Relaxed point defects in Zn4SeS3 (R3m)

Each is one defect in a periodic cell, named by the atoms that it adds and removes. Nearby atoms may have rearranged, and its site needn't be the most stable one. Unless it was free, the lattice is the bulk crystal's, which may come from another functional.

One interstitial Se atom (S21Se8Zn28, charge +1, atomic moments summing to 0.7 μB), loosely relaxed in r2SCAN:
57
Lattice="-9.6473 3.3419 0 -1.9295 10.0258 0 -1.9295 -1.114 -12.6125" pbc="T T T"
Zn -3.84 2.198 -12.559
Zn -9.647 5.569 -12.568
Zn -11.54 8.88 -12.579
Zn -7.767 2.229 -12.534
Zn -11.488 2.26 -12.47
Zn -5.769 5.353 -12.531
Zn -7.744 8.964 -12.478
S -9.651 5.556 -10.262
S -11.571 8.903 -10.273
S -7.721 2.225 -10.229
S -3.852 2.204 -10.246
S -5.789 5.521 -10.234
S -7.728 8.914 -10.182
S -3.829 8.916 -10.177
Zn -9.615 3.346 -9.477
Zn -5.77 3.294 -9.482
Zn -11.568 6.684 -9.541
Zn -7.73 6.657 -9.535
Zn -3.853 6.659 -9.538
Zn -9.658 10.031 -9.5
Zn -5.776 10.011 -9.482
S -9.635 3.319 -7.158
S -5.782 3.325 -7.157
S -1.922 3.355 -7.211
S -7.757 6.632 -7.216
S -3.861 6.662 -7.205
S -9.62 10.011 -7.18
S -5.785 9.993 -7.143
Zn -1.915 1.106 -6.549
Zn -3.854 4.441 -6.461
Zn -5.824 7.723 -6.54
Zn -11.554 11.096 -6.519
Zn -5.771 1.107 -6.417
Zn -7.71 4.43 -6.427
Zn -9.635 7.792 -6.44
S -1.87 1.682 -4.277
S -5.995 7.557 -4.212
S -11.461 10.973 -4.177
S -7.768 4.363 -4.094
S -3.879 4.549 -4.118
S -9.538 7.878 -4.099
S -7.703 11.191 -4.079
Zn -3.911 8.158 -3.706
Zn -3.983 2.423 -3.279
Zn -5.874 5.418 -3.318
Zn -1.866 5.455 -3.328
Zn -9.474 5.722 -3.307
Zn -7.638 8.995 -3.308
Zn -9.667 12.216 -3.288
Se -4.201 10.176 -2.604
Se -5.818 5.546 -0.889
Se -1.882 5.523 -0.896
Se -9.633 5.552 -0.881
Se -7.663 8.91 -0.877
Se -9.664 12.223 -0.861
Se -3.902 2.291 -0.813
Se -3.819 8.829 -0.493

One interstitial S atom (S22Se7Zn28, charge -2), relaxed in r2SCAN:
57
Lattice="-9.6473 3.3419 0 -1.9295 10.0258 0 -1.9295 -1.114 -12.6125" pbc="T T T"
Zn -7.71 2.225 -12.579
Zn -3.85 2.203 -12.597
Zn -9.629 5.574 -12.586
Zn -11.589 8.882 -12.576
S -5.812 5.227 -10.466
S -7.986 9.086 -10.473
S -3.58 9.059 -10.459
S -3.79 2.117 -10.288
S -7.731 2.22 -10.276
S -9.595 5.679 -10.28
S -11.712 8.887 -10.271
Zn -5.733 3.163 -9.566
Zn -9.548 3.466 -9.556
Zn -9.811 10.04 -9.572
Zn -11.58 6.671 -9.526
Zn -7.65 6.728 -9.501
Zn -3.963 6.686 -9.487
Zn -5.737 9.939 -9.487
S -5.801 7.796 -8.829
S -9.675 3.248 -7.199
S -1.924 3.329 -7.199
S -5.829 3.376 -7.207
S -9.581 10.023 -7.211
S -7.937 6.537 -7.009
S -3.653 6.526 -7.019
S -5.762 10.269 -7.001
Zn -5.778 7.775 -6.561
Zn -1.851 1.146 -6.393
Zn -5.788 1.201 -6.411
Zn -7.805 4.368 -6.405
Zn -3.849 4.362 -6.414
Zn -9.706 7.819 -6.435
Zn -11.49 11.061 -6.393
S -5.775 7.776 -4.167
S -1.896 1.099 -4.052
S -7.731 4.385 -4.066
S -3.871 4.412 -4.081
S -9.683 7.798 -4.102
S -11.561 11.134 -4.051
S -7.728 11.111 -4.07
Zn -3.851 2.197 -3.375
Zn -5.81 5.548 -3.419
Zn -9.622 5.575 -3.367
Zn -1.945 5.555 -3.369
Zn -7.713 8.858 -3.416
Zn -3.865 8.883 -3.329
Zn -9.63 12.206 -3.306
Se -3.858 2.256 -0.952
Se -5.839 5.539 -0.98
Se -7.767 8.882 -0.979
Se -1.911 5.535 -0.949
Se -9.632 5.599 -0.946
Se -3.87 8.897 -0.883
Se -9.615 12.208 -0.903
Zn -9.599 3.365 -0.067
Zn -3.871 6.598 -0.077
Zn -5.865 10.046 -0.079

One interstitial S atom (S22Se7Zn28), relaxed in r2SCAN:
57
Lattice="-9.6473 3.3419 0 -1.9295 10.0258 0 -1.9295 -1.114 -12.6125" pbc="T T T"
Zn -9.691 5.523 -12.605
S -2.294 -0.324 -10.908
S -7.633 2.199 -10.302
S -3.949 2.417 -10.309
S -9.597 5.482 -10.27
S -5.821 5.633 -10.3
S -11.522 8.776 -10.315
S -7.81 8.895 -10.319
Zn -4.139 0.2 -9.603
Zn -11.533 6.57 -9.554
Zn -5.83 3.449 -9.506
Zn -7.752 6.711 -9.519
Zn -9.701 10.009 -9.545
Zn -3.807 6.317 -9.428
S -3.481 8.556 -9.401
Zn -9.376 3.329 -9.33
S -5.79 10.038 -7.274
S -5.767 3.341 -7.175
S -1.901 3.304 -7.223
S -7.694 6.695 -7.2
S -9.646 10.025 -7.221
S -3.811 6.552 -7.067
S -9.527 3.379 -7.015
Zn -5.771 1.097 -6.462
Zn -1.911 1.088 -6.483
Zn -9.637 7.801 -6.486
Zn -5.735 7.793 -6.528
Zn -3.809 4.351 -6.367
Zn -11.547 11.123 -6.406
Zn -7.618 4.51 -6.349
S -9.654 7.842 -4.171
S -5.803 7.784 -4.181
S -1.952 1.104 -4.145
S -3.855 4.422 -4.052
S -11.566 11.137 -4.081
S -7.708 11.117 -4.124
S -7.689 4.467 -4.041
Zn -9.663 5.616 -3.499
Zn -7.688 2.212 -3.365
Zn -1.928 5.566 -3.372
Zn -7.707 8.891 -3.383
Zn -3.889 8.892 -3.449
Zn -3.859 2.197 -3.343
Zn -5.761 5.591 -3.347
Se -9.699 5.675 -1.089
Se -3.962 8.86 -1.024
Se -3.877 2.202 -0.9
Se -5.811 5.567 -0.901
Se -1.957 5.592 -0.936
Se -7.746 8.871 -0.934
Se -9.652 12.229 -0.908
Zn -0.08 0.016 -0.41
Zn -5.801 3.348 -0.009
Zn -1.96 3.371 -0.02
Zn -3.871 6.68 -0.013
Zn -9.655 9.987 -0.017
Zn -5.829 9.998 -0.02

One interstitial S atom (S22Se7Zn28, charge +2), loosely relaxed in r2SCAN:
57
Lattice="-9.6473 3.3419 0 -1.9295 10.0258 0 -1.9295 -1.114 -12.6125" pbc="T T T"
Zn -11.373 2.31 -12.553
Zn -3.843 2.25 -12.582
Zn -11.724 8.936 -12.52
Zn -7.661 2.007 -12.425
Zn -9.915 5.746 -12.434
Zn -5.471 5.845 -12.401
S -3.84 2.239 -10.294
S -11.572 8.922 -10.252
S -7.716 8.949 -10.331
S -3.841 8.919 -10.288
S -7.71 2.243 -10.208
S -9.646 5.592 -10.221
S -5.764 5.609 -10.198
Zn -3.85 0.013 -9.546
Zn -9.664 3.348 -9.512
Zn -5.742 3.347 -9.528
Zn -11.59 6.694 -9.48
Zn -3.818 6.719 -9.467
Zn -7.71 6.754 -9.535
Zn -9.627 10.021 -9.489
S -9.672 3.329 -7.217
S -1.929 3.338 -7.185
S -5.784 3.353 -7.221
S -7.722 6.708 -7.22
S -3.856 6.697 -7.175
S -9.647 10.023 -7.183
S -5.798 10.035 -7.229
Zn -7.739 4.455 -6.579
Zn -5.785 1.128 -6.496
Zn -1.938 1.104 -6.482
Zn -3.847 4.458 -6.504
Zn -9.648 7.797 -6.464
Zn -5.791 7.82 -6.49
Zn -11.57 11.14 -6.464
S -7.795 4.406 -4.252
S -3.853 4.45 -4.169
S -7.709 11.138 -4.154
S -1.945 1.121 -4.145
S -9.668 7.801 -4.121
S -5.794 7.8 -4.145
S -11.581 11.136 -4.126
Zn -5.842 5.513 -3.735
Zn -7.708 2.209 -3.477
Zn -3.862 2.228 -3.46
Zn -9.65 5.568 -3.471
Zn -7.732 8.913 -3.485
Zn -3.847 8.926 -3.466
Zn -1.946 5.581 -3.431
Se -6.086 5.15 -1.245
Se -3.824 2.304 -0.982
Se -9.642 5.596 -0.968
Se -7.804 9.054 -0.964
Se -3.72 9.124 -0.97
Se -9.571 12.212 -0.971
Se -2.005 5.58 -0.944
S -5.734 7.199 -0.808
Zn -5.758 10.143 -0.012

One interstitial S atom (S22Se7Zn28, charge -1, atomic moments summing to 0.7 μB), loosely relaxed in r2SCAN:
57
Lattice="-9.6473 3.3419 0 -1.9295 10.0258 0 -1.9295 -1.114 -12.6125" pbc="T T T"
Zn -7.741 2.237 -12.595
Zn -9.643 5.567 -12.609
Zn -11.603 8.878 -12.61
S -5.84 5.236 -10.457
S -7.996 9.041 -10.444
S -3.717 8.995 -10.36
S -3.829 2.144 -10.3
S -7.784 2.202 -10.282
S -9.622 5.615 -10.293
S -11.696 8.853 -10.294
Zn -5.788 3.154 -9.561
Zn -7.658 6.73 -9.611
Zn -9.83 10.031 -9.555
Zn -9.609 3.415 -9.505
Zn -11.581 6.642 -9.529
Zn -3.957 6.512 -9.444
Zn -5.864 10.016 -9.449
S -5.739 7.809 -8.835
S -9.641 3.29 -7.171
S -1.869 3.325 -7.204
S -5.793 3.38 -7.215
S -9.568 10.039 -7.214
S -7.794 6.618 -7.137
S -3.627 6.528 -7.013
S -5.759 10.276 -7.01
Zn -9.633 7.827 -6.474
Zn -5.656 7.844 -6.5
Zn -5.79 1.212 -6.39
Zn -1.841 1.154 -6.371
Zn -3.8 4.344 -6.402
Zn -7.736 4.423 -6.446
Zn -11.46 11.094 -6.385
S -7.726 4.423 -4.107
S -3.855 4.42 -4.083
S -9.649 7.782 -4.14
S -5.767 7.792 -4.14
S -11.551 11.135 -4.053
S -7.727 11.139 -4.061
S -1.901 1.105 -4.041
Zn -3.848 2.212 -3.355
Zn -1.914 5.545 -3.392
Zn -9.622 5.572 -3.352
Zn -5.797 5.554 -3.425
Zn -7.714 8.887 -3.414
Zn -7.705 2.218 -3.312
Zn -3.848 8.889 -3.328
Se -5.848 5.542 -0.989
Se -1.926 5.529 -0.962
Se -7.77 8.879 -0.977
Se -3.884 2.25 -0.93
Se -9.645 5.56 -0.918
Se -3.903 8.88 -0.882
Se -9.657 12.226 -0.889
Zn -3.884 6.587 -0.089
Zn -5.876 10.042 -0.078
Zn -1.931 3.314 -0.005
Zn -1.952 10.01 -0.019

One interstitial S atom (S22Se7Zn28, charge +1, atomic moments summing to 0.7 μB), loosely relaxed in r2SCAN:
57
Lattice="-9.6473 3.3419 0 -1.9295 10.0258 0 -1.9295 -1.114 -12.6125" pbc="T T T"
Zn -7.741 2.24 -12.604
Zn -9.652 5.55 -12.604
S -2.327 -0.309 -10.981
S -7.661 2.194 -10.283
S -3.934 2.402 -10.295
S -9.609 5.521 -10.273
S -5.829 5.609 -10.31
S -11.525 8.788 -10.315
S -7.777 8.9 -10.314
S -3.417 8.574 -9.592
Zn -4.182 0.24 -9.509
Zn -5.836 3.428 -9.495
Zn -11.532 6.597 -9.504
Zn -7.734 6.709 -9.507
Zn -9.687 9.993 -9.521
Zn -3.827 6.29 -9.445
Zn -9.322 3.436 -9.294
S -5.777 3.34 -7.175
S -1.914 3.319 -7.19
S -7.705 6.692 -7.198
S -9.631 10.018 -7.208
S -5.767 10.024 -7.243
S -3.82 6.607 -7.126
S -9.541 3.371 -7.016
Zn -1.902 1.104 -6.453
Zn -9.637 7.797 -6.462
Zn -5.764 7.779 -6.498
Zn -5.767 1.099 -6.45
Zn -3.835 4.386 -6.387
Zn -11.531 11.116 -6.408
Zn -7.624 4.509 -6.347
S -5.808 7.78 -4.171
S -1.943 1.105 -4.126
S -3.857 4.433 -4.074
S -9.648 7.81 -4.141
S -11.566 11.127 -4.09
S -7.702 11.118 -4.12
S -7.684 4.455 -4.044
Zn -9.642 5.579 -3.479
Zn -3.886 8.883 -3.473
Zn -7.69 2.205 -3.382
Zn -3.856 2.208 -3.352
Zn -5.759 5.587 -3.355
Zn -1.927 5.558 -3.386
Zn -7.707 8.895 -3.382
Se -9.684 5.663 -1.025
Se -3.991 8.829 -1.045
Se -3.892 2.211 -0.9
Se -5.81 5.557 -0.907
Se -1.955 5.575 -0.94
Se -7.742 8.884 -0.927
Se -9.646 12.221 -0.918
Zn -2.031 9.975 -0.499
Zn -1.985 3.361 -0.011
Zn -3.874 6.656 -0.019
Zn -9.665 9.982 -0.02
Zn -5.824 10.011 -0.024
